Relaxed structures from a DFT study of Rh on W's site in free-standing monolayer 2H-WSe2

They can include metastable forms and reference structures, such as a clean host or a free molecule. Learned potentials proposed many of the starting structures, and made any amorphous part.

A slab (RhSe72W35, net moment 1 μB), relaxed in HSE06:
108
Lattice="19.7233 0 0 -9.8616 17.0809 0 0 0 19" pbc="T T F"
Se 8.019 15.971 7.621
Se 8.212 10.411 7.842
Se 6.508 13.207 7.785
Se 3.249 13.266 7.839
Se 9.889 13.257 7.82
Se 4.869 16.107 7.801
Se 6.56 1.905 7.904
Se 9.86 1.899 7.872
Se 13.167 1.899 7.853
Se 16.511 1.896 7.857
Se 4.93 4.742 7.906
Se 8.219 4.738 7.881
Se 11.516 4.739 7.864
Se 14.817 4.741 7.861
Se -1.614 4.783 7.906
Se 1.662 4.788 7.917
Se -3.279 7.604 7.873
Se 0.004 7.612 7.889
Se 3.287 7.6 7.888
Se 6.572 7.577 7.873
Se 9.869 7.578 7.861
Se 13.161 7.582 7.862
Se -4.929 10.443 7.869
Se -1.651 10.45 7.875
Se 1.629 10.439 7.87
Se 4.91 10.415 7.853
Se 11.521 10.423 7.854
Se -6.556 13.292 7.867
Se -3.299 13.3 7.887
Se -0.02 13.289 7.868
Se -1.662 16.141 7.884
Se 1.621 16.131 7.856
Se -4.962 16.151 7.908
Se 3.263 1.909 7.97
Se 0.041 1.954 7.981
Se -8.336 16.158 8.034
W 8.169 14.156 9.39
W 6.564 17.011 9.406
W 9.86 0.003 9.533
W 8.228 2.846 9.547
W 11.521 2.841 9.522
W 14.828 2.834 9.51
W -3.289 5.71 9.539
W 6.583 5.695 9.549
W 9.874 5.688 9.529
W 13.166 5.682 9.523
W -4.93 8.543 9.529
W 4.935 8.545 9.537
W 8.223 8.53 9.52
W 11.513 8.53 9.52
W -1.645 8.559 9.543
W 1.644 8.561 9.549
W -6.573 11.388 9.529
W -3.293 11.393 9.539
W -0.007 11.398 9.535
W 3.28 11.385 9.52
W 6.557 11.362 9.501
W 9.857 11.366 9.497
W -1.648 14.241 9.542
W 1.633 14.234 9.519
W 4.912 14.214 9.469
W 11.52 14.163 9.547
W 3.279 17.072 9.504
W 6.57 0.004 9.561
W -1.584 2.894 9.575
W 4.94 2.863 9.586
W 1.642 2.953 9.637
W 0.019 5.743 9.574
W 3.307 5.728 9.571
W -4.939 14.243 9.558
W -6.568 17.062 9.613
Rh 0.326 0.377 9.793
Se 8.331 16.147 10.932
Se 16.473 1.816 11.137
Se 6.568 13.285 11.131
Se 9.806 13.275 11.135
Se 4.951 16.112 11.127
Se 6.596 1.902 11.225
Se 9.884 1.898 11.196
Se 13.179 1.886 11.169
Se 8.238 4.748 11.203
Se 11.523 4.736 11.185
Se 14.805 4.721 11.186
Se -1.655 4.805 11.22
Se 4.953 4.769 11.233
Se -3.294 7.608 11.2
Se -0.002 7.641 11.223
Se 3.301 7.634 11.217
Se 6.588 7.601 11.198
Se 9.87 7.588 11.185
Se 13.152 7.581 11.185
Se -4.937 10.436 11.194
Se 4.93 10.449 11.186
Se 8.214 10.433 11.169
Se 11.495 10.431 11.176
Se -1.649 10.456 11.203
Se 1.644 10.463 11.199
Se -6.566 13.26 11.225
Se -3.286 13.286 11.205
Se 0.002 13.294 11.196
Se 3.292 13.291 11.167
Se -4.906 16.124 11.244
Se -1.633 16.135 11.207
Se 1.653 16.13 11.182
Se 3.307 1.919 11.26
Se 1.673 4.857 11.269
Se -8.184 16.081 11.265
Se 0.017 2.128 11.379

A slab (RhSe72W35, net moment 1 μB), relaxed in HSE06:
108
Lattice="19.7233 0 0 -9.8616 17.0809 0 0 0 19" pbc="T T F"
Se 6.558 1.892 7.844
Se 9.856 1.893 7.839
Se 13.15 1.894 7.845
Se 16.442 1.911 7.849
Se -0.02 2.037 7.816
Se 4.921 4.739 7.838
Se 8.21 4.733 7.841
Se 11.502 4.735 7.842
Se 14.79 4.748 7.84
Se -1.651 4.809 7.828
Se 1.643 4.796 7.835
Se -3.292 7.61 7.839
Se 0 7.626 7.836
Se 3.289 7.61 7.838
Se 6.567 7.579 7.838
Se 9.858 7.573 7.837
Se 13.15 7.58 7.839
Se -4.931 10.436 7.836
Se 4.936 10.444 7.836
Se 8.205 10.408 7.841
Se 11.516 10.405 7.841
Se -1.643 10.453 7.838
Se 1.647 10.455 7.837
Se 9.864 13.195 7.809
Se -6.569 13.268 7.815
Se -3.291 13.286 7.845
Se 0.003 13.294 7.837
Se 3.301 13.293 7.847
Se 6.59 13.292 7.821
Se -4.938 16.117 7.824
Se -1.649 16.132 7.842
Se 1.65 16.135 7.843
Se 4.943 16.125 7.815
Se 3.257 1.886 7.852
Se -8.298 16.112 7.936
Se 8.36 16.18 7.973
W 9.86 0.001 9.502
W 16.391 0.002 9.502
Rh 0.106 0.277 9.502
W 4.91 2.844 9.502
W 8.21 2.837 9.502
W 11.5 2.839 9.503
W -1.671 2.937 9.503
W 1.624 2.912 9.502
W 14.792 2.853 9.503
W -3.295 5.717 9.503
W -0.004 5.737 9.502
W 3.29 5.714 9.501
W 6.564 5.683 9.501
W 9.856 5.681 9.502
W 13.148 5.687 9.503
W 4.933 8.547 9.5
W 8.211 8.514 9.5
W 11.505 8.514 9.501
W 14.788 8.544 9.501
W -1.646 8.56 9.501
W 1.646 8.561 9.5
W 9.86 11.34 9.5
W -6.565 11.383 9.5
W -3.291 11.386 9.501
W 0.002 11.4 9.501
W 3.295 11.39 9.5
W 6.572 11.395 9.5
W 8.272 14.116 9.5
W 11.477 14.084 9.5
W -4.946 14.234 9.501
W -1.642 14.236 9.501
W 1.646 14.238 9.501
W 4.958 14.249 9.501
W -6.556 17.046 9.501
W -3.304 17.07 9.502
W 3.306 17.072 9.502
Se 8.361 16.179 11.03
Se -8.298 16.11 11.066
Se 3.257 1.886 11.151
Se 6.558 1.891 11.159
Se 9.855 1.893 11.166
Se 13.149 1.894 11.161
Se 16.442 1.91 11.157
Se -0.019 2.036 11.189
Se 4.921 4.74 11.164
Se 8.21 4.734 11.162
Se 11.502 4.736 11.163
Se 14.79 4.749 11.166
Se -1.651 4.809 11.177
Se 1.643 4.797 11.168
Se -3.292 7.611 11.165
Se 0 7.627 11.167
Se 3.29 7.611 11.163
Se 6.566 7.58 11.163
Se 9.857 7.575 11.164
Se 13.149 7.582 11.165
Se -4.932 10.437 11.165
Se 4.937 10.445 11.163
Se 8.205 10.408 11.159
Se 11.515 10.406 11.159
Se -1.643 10.453 11.164
Se 1.648 10.455 11.163
Se 9.864 13.194 11.191
Se -6.57 13.268 11.186
Se -3.292 13.286 11.157
Se 0.003 13.293 11.165
Se 3.301 13.292 11.154
Se 6.59 13.291 11.179
Se -4.938 16.116 11.178
Se -1.649 16.132 11.161
Se 1.65 16.134 11.161
Se 4.943 16.123 11.188

A slab (RhSe72W35, charge -1), relaxed in HSE06:
108
Lattice="19.7233 0 0 -9.8616 17.0809 0 0 0 19" pbc="T T F"
Se 0.073 2.113 7.614
Se 16.493 1.82 7.846
Se 3.378 1.92 7.777
Se 6.615 1.899 7.836
Se 9.887 1.894 7.842
Se 13.175 1.877 7.841
Se 11.527 4.741 7.845
Se 14.813 4.724 7.833
Se -1.64 4.795 7.777
Se 1.691 4.817 7.769
Se 4.967 4.78 7.823
Se 8.246 4.752 7.84
Se -3.292 7.609 7.835
Se 0.002 7.625 7.817
Se 3.298 7.619 7.828
Se 1.63 10.448 7.849
Se -1.66 10.455 7.846
Se -4.944 16.134 7.848
Se -1.65 16.132 7.847
Se 6.592 7.609 7.853
Se 9.875 7.601 7.862
Se 13.154 7.596 7.852
Se 4.918 10.43 7.867
Se 8.222 10.447 7.887
Se -4.949 10.458 7.865
Se 11.493 10.458 7.886
Se 6.528 13.235 7.896
Se -6.616 13.323 7.884
Se -3.314 13.3 7.869
Se -0.021 13.285 7.854
Se 3.261 13.266 7.867
Se 8.148 16.035 7.947
Se 1.632 16.116 7.851
Se 4.9 16.08 7.888
Se 9.834 13.315 7.958
Se -8.342 16.282 8.046
W -1.552 2.876 9.383
W 1.754 2.896 9.377
W 0.014 5.71 9.445
W 6.575 -0.001 9.507
W 3.365 0.105 9.52
W 11.536 2.838 9.503
W 14.834 2.818 9.489
W 4.97 2.878 9.477
W 8.249 2.853 9.5
W -3.272 5.699 9.481
W 3.304 5.728 9.478
W 6.602 5.705 9.499
W 9.884 5.691 9.509
W 13.173 5.684 9.501
W -4.928 8.544 9.511
W -1.644 8.549 9.495
W 1.644 8.545 9.496
W 4.927 8.533 9.515
W 8.227 8.541 9.529
W 11.518 8.54 9.527
W -6.582 11.404 9.54
W -3.296 11.394 9.52
W -0.017 11.387 9.513
W 3.263 11.373 9.527
W -4.954 14.249 9.536
W -1.655 14.242 9.517
W 1.619 14.223 9.522
W -0.003 17.079 9.508
W 3.264 17.071 9.517
W 6.547 11.346 9.552
W 9.853 11.379 9.567
W 4.882 14.182 9.555
W 8.093 14.172 9.622
W -8.195 14.267 9.589
W 6.551 16.988 9.56
Rh 9.638 16.542 9.766
Se 0.076 1.741 10.877
Se 16.546 1.897 11.111
Se 3.318 1.985 11.141
Se -1.603 4.722 11.103
Se 1.653 4.736 11.102
Se 14.831 4.722 11.146
Se 4.948 4.768 11.145
Se 0.001 7.576 11.141
Se 6.595 1.916 11.152
Se 9.883 1.901 11.163
Se 13.186 1.898 11.164
Se 8.238 4.745 11.164
Se 11.533 4.737 11.163
Se -3.274 7.582 11.157
Se 3.277 7.585 11.166
Se 6.578 7.583 11.175
Se 9.877 7.579 11.18
Se 13.169 7.576 11.173
Se -4.929 10.436 11.183
Se -1.653 10.431 11.173
Se 1.616 10.421 11.176
Se 4.893 10.399 11.196
Se 8.209 10.413 11.213
Se 11.516 10.427 11.203
Se -6.565 13.288 11.223
Se -3.296 13.295 11.181
Se -0.026 13.28 11.18
Se 3.23 13.256 11.203
Se 9.852 13.273 11.235
Se -1.649 16.143 11.173
Se 1.619 16.128 11.178
Se 4.855 16.103 11.199
Se -8.176 16.176 11.223
Se -4.923 16.161 11.199
Se 6.47 13.188 11.254
Se 7.978 15.974 11.386

A slab (RhSe72W35, charge -2, net moment 1 μB), relaxed in HSE06:
108
Lattice="19.7233 0 0 -9.8616 17.0809 0 0 0 19" pbc="T T F"
Se 8.081 16.024 7.647
Se 13.146 1.9 7.843
Se 16.473 1.926 7.849
Se 4.916 10.425 7.844
Se 8.206 10.409 7.84
Se 6.546 13.239 7.789
Se 9.897 13.23 7.813
Se 3.265 13.274 7.831
Se 1.626 16.131 7.847
Se 4.884 16.119 7.787
Se 6.544 1.895 7.904
Se 9.847 1.896 7.867
Se 4.911 4.729 7.904
Se 8.204 4.734 7.877
Se 11.504 4.741 7.859
Se -1.627 4.807 7.874
Se 1.646 4.78 7.908
Se 14.803 4.753 7.858
Se -3.283 7.611 7.864
Se 0.002 7.614 7.883
Se 3.282 7.6 7.879
Se 6.562 7.574 7.867
Se 9.86 7.578 7.856
Se 13.154 7.586 7.856
Se -4.924 10.441 7.86
Se -1.645 10.45 7.865
Se 1.634 10.443 7.86
Se 11.521 10.42 7.856
Se -6.547 13.281 7.861
Se -3.292 13.292 7.884
Se -0.012 13.288 7.858
Se -4.946 16.133 7.901
Se -1.657 16.134 7.878
Se -0.02 1.943 8.015
Se 3.236 1.883 7.985
Se -8.313 16.118 8.06
W 8.228 14.161 9.398
W 6.553 17.048 9.399
W 8.214 2.84 9.541
W 11.505 2.841 9.515
W 14.795 2.842 9.502
W -3.287 5.724 9.53
W 6.567 5.69 9.542
W 9.861 5.687 9.523
W 13.153 5.69 9.517
W -4.932 8.545 9.521
W 8.213 8.525 9.513
W 11.508 8.525 9.515
W -1.647 8.565 9.533
W 1.645 8.566 9.538
W 4.929 8.551 9.527
W -6.556 11.385 9.524
W -3.285 11.384 9.531
W -0.001 11.398 9.525
W 3.284 11.389 9.509
W 6.554 11.375 9.493
W 9.851 11.359 9.496
W -1.637 14.234 9.535
W 1.64 14.233 9.508
W 4.924 14.23 9.459
W 0.001 17.078 9.525
W 3.28 17.072 9.494
W 4.924 2.849 9.583
W -1.687 2.966 9.571
W 1.611 2.969 9.635
W 0.004 5.743 9.566
W 3.29 5.731 9.563
W 11.514 14.089 9.553
W -4.924 14.232 9.558
W -6.535 17.007 9.622
W -3.282 17.071 9.558
Rh 0.547 0.398 9.794
Se 8.412 16.215 10.867
Se 16.436 1.837 11.135
Se 6.592 13.308 11.114
Se 4.965 16.124 11.119
Se 3.283 1.901 11.248
Se 6.584 1.894 11.218
Se 9.873 1.894 11.187
Se 13.158 1.885 11.163
Se 8.224 4.744 11.193
Se 11.511 4.737 11.176
Se 14.793 4.733 11.174
Se -1.668 4.834 11.238
Se 4.934 4.762 11.222
Se -3.298 7.616 11.19
Se -0.004 7.645 11.209
Se 3.296 7.637 11.206
Se 6.575 7.599 11.187
Se 9.861 7.588 11.177
Se 13.148 7.585 11.178
Se -4.93 10.431 11.188
Se 8.203 10.429 11.16
Se 11.498 10.426 11.167
Se -1.641 10.455 11.194
Se 1.649 10.467 11.188
Se 4.932 10.458 11.176
Se -6.551 13.239 11.231
Se 9.803 13.248 11.153
Se -3.273 13.274 11.199
Se 0.014 13.292 11.187
Se 3.305 13.298 11.153
Se -1.622 16.127 11.2
Se 1.66 16.128 11.171
Se 1.658 4.858 11.266
Se -8.136 16.01 11.292
Se -4.877 16.103 11.255
Se -0.035 2.133 11.353

A slab (RhSe72W35, charge +2, net moment 1 μB), relaxed in rev-vdW-DF2:
108
Lattice="19.8263 0 0 -9.9132 17.1701 0 0 0 19" pbc="T T F"
Se 3.29 1.908 7.821
Se 6.603 1.909 7.819
Se 9.913 1.908 7.814
Se 13.223 1.909 7.818
Se 16.536 1.908 7.821
Se 0 2.002 7.818
Se -1.656 4.819 7.807
Se 1.656 4.818 7.808
Se 4.958 4.769 7.815
Se 8.261 4.763 7.817
Se 11.565 4.763 7.817
Se 14.869 4.77 7.814
Se -3.309 7.643 7.817
Se 3.309 7.643 7.817
Se 6.608 7.62 7.814
Se 9.913 7.616 7.816
Se 13.218 7.62 7.814
Se 0 7.658 7.814
Se -4.961 10.491 7.818
Se -1.654 10.504 7.816
Se 1.654 10.503 7.816
Se 4.961 10.49 7.818
Se 8.256 10.466 7.816
Se 11.57 10.466 7.817
Se -6.596 13.34 7.79
Se 6.596 13.34 7.789
Se 9.913 13.297 7.802
Se -3.307 13.357 7.822
Se 0 13.362 7.816
Se 3.307 13.357 7.821
Se -4.964 16.207 7.806
Se -1.658 16.222 7.82
Se 1.657 16.222 7.82
Se 4.964 16.207 7.806
Se -8.319 16.202 7.898
Se 8.319 16.202 7.898
W 6.592 0.001 9.5
W 9.913 0.008 9.5
W 13.234 0.001 9.5
Rh 0 0.192 9.499
W -1.649 2.921 9.5
W 1.649 2.921 9.5
W 4.946 2.864 9.501
W 8.26 2.857 9.501
W 11.566 2.857 9.5
W 14.88 2.864 9.5
W 3.313 5.733 9.501
W 6.607 5.717 9.501
W 9.913 5.713 9.5
W 13.219 5.717 9.5
W 16.513 5.733 9.5
W 0 5.754 9.5
W -1.655 8.598 9.5
W 1.655 8.597 9.5
W 4.964 8.582 9.5
W 8.259 8.565 9.5
W 11.568 8.565 9.5
W 14.862 8.583 9.5
W -3.31 11.447 9.5
W 3.31 11.447 9.5
W 6.614 11.447 9.5
W 9.913 11.412 9.5
W 13.212 11.447 9.5
W 0 11.456 9.5
W 8.256 14.197 9.5
W 11.57 14.197 9.5
W -4.974 14.309 9.5
W -1.653 14.314 9.5
W 1.653 14.314 9.5
W 4.974 14.309 9.5
W -6.595 17.161 9.5
W 6.595 17.161 9.5
Se -8.319 16.202 11.101
Se 8.32 16.202 11.101
Se 3.29 1.907 11.18
Se 6.603 1.908 11.182
Se 9.913 1.908 11.187
Se 13.223 1.908 11.182
Se 16.536 1.907 11.179
Se 0 2.001 11.181
Se -1.656 4.818 11.193
Se 1.656 4.818 11.193
Se 4.958 4.769 11.187
Se 8.261 4.763 11.184
Se 11.566 4.763 11.184
Se 14.869 4.769 11.186
Se -3.309 7.643 11.184
Se 3.309 7.643 11.184
Se 6.608 7.62 11.187
Se 9.913 7.616 11.185
Se 13.218 7.62 11.187
Se 0 7.658 11.187
Se -4.961 10.491 11.183
Se -1.654 10.504 11.185
Se 1.654 10.504 11.184
Se 4.961 10.491 11.183
Se 8.256 10.467 11.184
Se 11.57 10.467 11.184
Se -6.596 13.34 11.211
Se 6.596 13.34 11.21
Se 9.913 13.298 11.198
Se -3.307 13.357 11.179
Se 0 13.362 11.185
Se 3.308 13.357 11.179
Se -4.964 16.207 11.195
Se -1.657 16.222 11.181
Se 1.658 16.222 11.181
Se 4.964 16.207 11.194

A slab (RhSe72W35, charge +1), relaxed in rev-vdW-DF2:
108
Lattice="19.8263 0 0 -9.9132 17.1701 0 0 0 19" pbc="T T F"
Se 3.277 1.905 7.828
Se 6.594 1.905 7.824
Se 9.913 1.903 7.817
Se 13.231 1.905 7.821
Se 16.55 1.905 7.826
Se 0.001 2.06 7.787
Se -1.657 4.835 7.812
Se 1.658 4.834 7.813
Se 4.952 4.767 7.817
Se 8.258 4.757 7.821
Se 11.568 4.757 7.82
Se 14.874 4.767 7.815
Se 6.604 7.615 7.818
Se 9.913 7.607 7.816
Se 13.222 7.615 7.817
Se -3.308 7.651 7.818
Se 0 7.67 7.815
Se 3.308 7.651 7.818
Se -4.963 10.494 7.818
Se -1.656 10.511 7.819
Se 1.655 10.511 7.819
Se 4.963 10.493 7.817
Se 8.251 10.451 7.819
Se 11.576 10.452 7.819
Se 9.914 13.246 7.782
Se -6.617 13.345 7.795
Se 6.618 13.344 7.793
Se -3.317 13.361 7.826
Se 0 13.367 7.818
Se 3.317 13.361 7.824
Se -4.985 16.209 7.811
Se -1.664 16.222 7.824
Se 1.663 16.221 7.823
Se 4.985 16.209 7.808
Se -8.374 16.203 7.924
Se 8.375 16.203 7.922
W 9.913 0.004 9.501
Rh 0 0.309 9.5
W -1.635 2.935 9.501
W 1.635 2.935 9.502
W 4.938 2.863 9.503
W 8.258 2.851 9.502
W 11.569 2.851 9.501
W 14.889 2.863 9.5
W -3.316 5.744 9.501
W 3.315 5.744 9.503
W 6.602 5.71 9.502
W 9.913 5.707 9.502
W 13.224 5.71 9.501
W 0 5.771 9.502
W -1.655 8.605 9.502
W 1.655 8.605 9.502
W 4.962 8.587 9.502
W 8.258 8.552 9.501
W 11.568 8.552 9.501
W 14.864 8.587 9.501
W -3.315 11.449 9.502
W 3.315 11.449 9.501
W 6.61 11.445 9.5
W 9.913 11.388 9.5
W 13.216 11.445 9.501
W 0 11.462 9.501
W 8.31 14.163 9.499
W 11.516 14.163 9.501
W -4.987 14.311 9.502
W -1.657 14.314 9.502
W 1.657 14.314 9.5
W 4.987 14.311 9.499
W -6.621 17.154 9.502
W -3.333 17.168 9.502
W 3.333 17.168 9.5
W 6.621 17.154 9.499
Se -8.376 16.203 11.078
Se 8.375 16.203 11.076
Se 3.276 1.905 11.176
Se 6.595 1.905 11.181
Se 9.914 1.903 11.186
Se 13.232 1.905 11.179
Se 16.55 1.904 11.174
Se -0.001 2.059 11.215
Se -1.658 4.834 11.191
Se 1.657 4.834 11.192
Se 4.952 4.767 11.188
Se 8.259 4.757 11.184
Se 11.568 4.757 11.183
Se 14.874 4.767 11.187
Se 6.605 7.616 11.186
Se 9.913 7.608 11.187
Se 13.222 7.615 11.185
Se -3.309 7.651 11.185
Se 0 7.67 11.189
Se 3.309 7.652 11.186
Se -4.964 10.494 11.185
Se -1.655 10.511 11.184
Se 1.656 10.512 11.184
Se 4.964 10.494 11.185
Se 8.251 10.452 11.182
Se 11.575 10.452 11.182
Se 9.912 13.246 11.218
Se -6.618 13.344 11.208
Se 6.618 13.345 11.206
Se -3.317 13.361 11.177
Se 0 13.367 11.185
Se 3.318 13.361 11.176
Se -4.985 16.208 11.193
Se -1.663 16.221 11.18
Se 1.664 16.221 11.178
Se 4.985 16.208 11.191

A slab (RhSe72W35, net moment 1 μB), relaxed in rev-vdW-DF2:
108
Lattice="19.8263 0 0 -9.9132 17.1701 0 0 0 19" pbc="T T F"
Se 0.034 2.146 7.609
Se 3.338 1.9 7.799
Se 6.627 1.904 7.833
Se 9.927 1.904 7.839
Se 13.233 1.892 7.838
Se 16.557 1.85 7.833
Se -1.662 4.834 7.783
Se 4.975 4.786 7.82
Se 8.275 4.771 7.838
Se 11.576 4.765 7.841
Se 14.879 4.758 7.831
Se 1.684 4.853 7.768
Se 6.62 7.64 7.848
Se 13.218 7.633 7.849
Se -3.312 7.652 7.834
Se -0.001 7.671 7.818
Se 3.314 7.658 7.83
Se -1.663 10.509 7.846
Se 1.647 10.506 7.847
Se -4.952 16.198 7.846
Se -1.654 16.215 7.848
Se 1.649 16.206 7.85
Se 9.92 7.635 7.856
Se -4.97 10.505 7.861
Se 4.952 10.491 7.862
Se 8.265 10.496 7.878
Se 11.555 10.503 7.878
Se 3.292 13.344 7.864
Se 6.588 13.323 7.888
Se -6.636 13.371 7.884
Se -3.319 13.359 7.865
Se -0.01 13.357 7.852
Se 9.896 13.373 7.942
Se 4.943 16.177 7.88
Se 8.242 16.165 7.945
Se -8.326 16.297 8.001
W -1.597 2.898 9.404
W 1.693 2.932 9.4
W 3.373 0.029 9.543
W 6.607 0.001 9.528
W 9.914 0.001 9.526
W 14.898 2.842 9.507
W 4.97 2.875 9.497
W 8.274 2.861 9.518
W 11.583 2.854 9.52
W -3.302 5.738 9.505
W 0.01 5.748 9.469
W 3.317 5.748 9.5
W 6.619 5.725 9.517
W 9.924 5.717 9.525
W 13.231 5.715 9.52
W -4.957 8.586 9.531
W -1.655 8.595 9.517
W 1.652 8.593 9.517
W 4.956 8.58 9.531
W 8.265 8.578 9.543
W 11.572 8.579 9.542
W -3.309 11.449 9.54
W -0.009 11.45 9.532
W 3.292 11.439 9.543
W -1.657 14.312 9.536
W 1.639 14.303 9.539
W 3.293 17.167 9.534
W 6.594 11.417 9.563
W 9.906 11.433 9.578
W 13.214 11.448 9.557
W -8.236 14.314 9.607
W -4.965 14.311 9.555
W 4.931 14.272 9.567
W 8.175 14.267 9.625
W 6.602 17.106 9.567
Rh 9.771 16.701 9.781
Se 0.042 1.801 10.961
Se -1.625 4.76 11.144
Se 6.61 1.922 11.194
Se 9.924 1.912 11.203
Se 13.244 1.911 11.202
Se 16.607 1.918 11.155
Se 3.287 1.959 11.162
Se 1.651 4.775 11.151
Se 4.96 4.776 11.187
Se 8.268 4.765 11.201
Se 11.58 4.761 11.202
Se 14.894 4.753 11.188
Se -3.296 7.627 11.202
Se 0 7.626 11.186
Se 3.297 7.627 11.202
Se 6.608 7.617 11.212
Se 9.92 7.615 11.217
Se 13.229 7.614 11.212
Se -4.952 10.483 11.224
Se -1.655 10.488 11.213
Se 1.636 10.482 11.215
Se 4.931 10.463 11.23
Se 8.253 10.464 11.245
Se 11.573 10.474 11.239
Se 3.267 13.336 11.236
Se -3.301 13.355 11.223
Se -0.013 13.353 11.219
Se -4.932 16.223 11.241
Se -1.652 16.226 11.211
Se 1.638 16.217 11.215
Se 4.907 16.199 11.233
Se -6.587 13.335 11.26
Se 6.536 13.28 11.28
Se 9.905 13.33 11.271
Se -8.187 16.206 11.288
Se 8.08 16.096 11.391

A slab (RhSe72W35, charge -1), relaxed in rev-vdW-DF2:
108
Lattice="19.8263 0 0 -9.9132 17.1701 0 0 0 19" pbc="T T F"
Se 8.12 16.059 7.597
Se 6.569 13.283 7.742
Se 9.913 1.905 7.822
Se 13.244 1.903 7.805
Se 16.614 1.902 7.819
Se 8.26 4.758 7.831
Se 11.579 4.757 7.816
Se 14.899 4.759 7.812
Se -3.296 7.648 7.821
Se 3.304 7.648 7.837
Se 6.603 7.613 7.824
Se 9.92 7.609 7.811
Se 13.232 7.615 7.812
Se 0.003 7.662 7.838
Se -4.961 10.5 7.816
Se -1.662 10.51 7.822
Se 1.638 10.5 7.819
Se 4.938 10.474 7.8
Se 8.249 10.451 7.793
Se 11.581 10.464 7.806
Se 3.277 13.339 7.789
Se 9.936 13.276 7.752
Se -6.611 13.366 7.81
Se -3.328 13.371 7.836
Se -0.02 13.362 7.815
Se -1.675 16.224 7.831
Se 1.636 16.214 7.805
Se 4.916 16.192 7.753
Se 3.265 1.921 7.926
Se 6.586 1.912 7.853
Se 0.046 2.01 7.905
Se -1.621 4.817 7.86
Se 1.673 4.831 7.865
Se 4.951 4.765 7.855
Se -5.005 16.236 7.851
Se -8.435 16.238 8.005
W 8.265 14.205 9.372
W 4.949 14.289 9.438
W 6.633 17.086 9.378
W 6.595 0.001 9.526
W 11.585 2.849 9.492
W 14.913 2.843 9.482
W 8.268 2.854 9.514
W -3.307 5.747 9.508
W 6.613 5.72 9.518
W 9.926 5.711 9.498
W 13.239 5.707 9.493
W 0.022 5.787 9.545
W 3.325 5.769 9.541
W -4.956 8.589 9.497
W -1.655 8.611 9.511
W 1.652 8.613 9.517
W 4.96 8.595 9.506
W 8.264 8.563 9.49
W 11.575 8.562 9.489
W 3.3 11.447 9.488
W 6.588 11.42 9.471
W 9.903 11.405 9.468
W -6.61 11.454 9.495
W -3.315 11.453 9.504
W -0.009 11.462 9.502
W 11.526 14.189 9.509
W -4.98 14.32 9.522
W -1.661 14.314 9.507
W 1.645 14.306 9.486
W -0.001 17.168 9.5
W 3.304 17.157 9.474
W -1.588 2.92 9.551
W 4.96 2.877 9.554
W 1.637 2.997 9.61
W -6.621 17.135 9.576
Rh 0.389 0.46 9.747
Se 8.44 16.238 10.892
Se 16.575 1.821 11.126
Se 6.619 13.355 11.117
Se 4.996 16.197 11.114
Se 3.311 1.926 11.24
Se 6.624 1.907 11.209
Se 9.935 1.902 11.181
Se 13.253 1.89 11.159
Se 14.887 4.741 11.175
Se -1.663 4.844 11.208
Se 4.974 4.792 11.221
Se 8.279 4.766 11.189
Se 11.585 4.755 11.173
Se 6.618 7.636 11.185
Se 9.922 7.619 11.174
Se 13.225 7.616 11.173
Se -3.312 7.654 11.188
Se -0.005 7.694 11.212
Se 3.318 7.684 11.206
Se -4.969 10.495 11.179
Se -1.661 10.518 11.189
Se 1.652 10.526 11.185
Se 4.956 10.507 11.177
Se 8.251 10.472 11.159
Se 11.558 10.473 11.162
Se -6.622 13.337 11.211
Se 9.856 13.297 11.151
Se -3.315 13.359 11.187
Se 0 13.367 11.182
Se 3.316 13.363 11.154
Se -8.254 16.152 11.241
Se -4.947 16.209 11.229
Se -1.648 16.218 11.19
Se 1.665 16.211 11.168
Se 1.685 4.903 11.264
Se 0.015 2.187 11.403
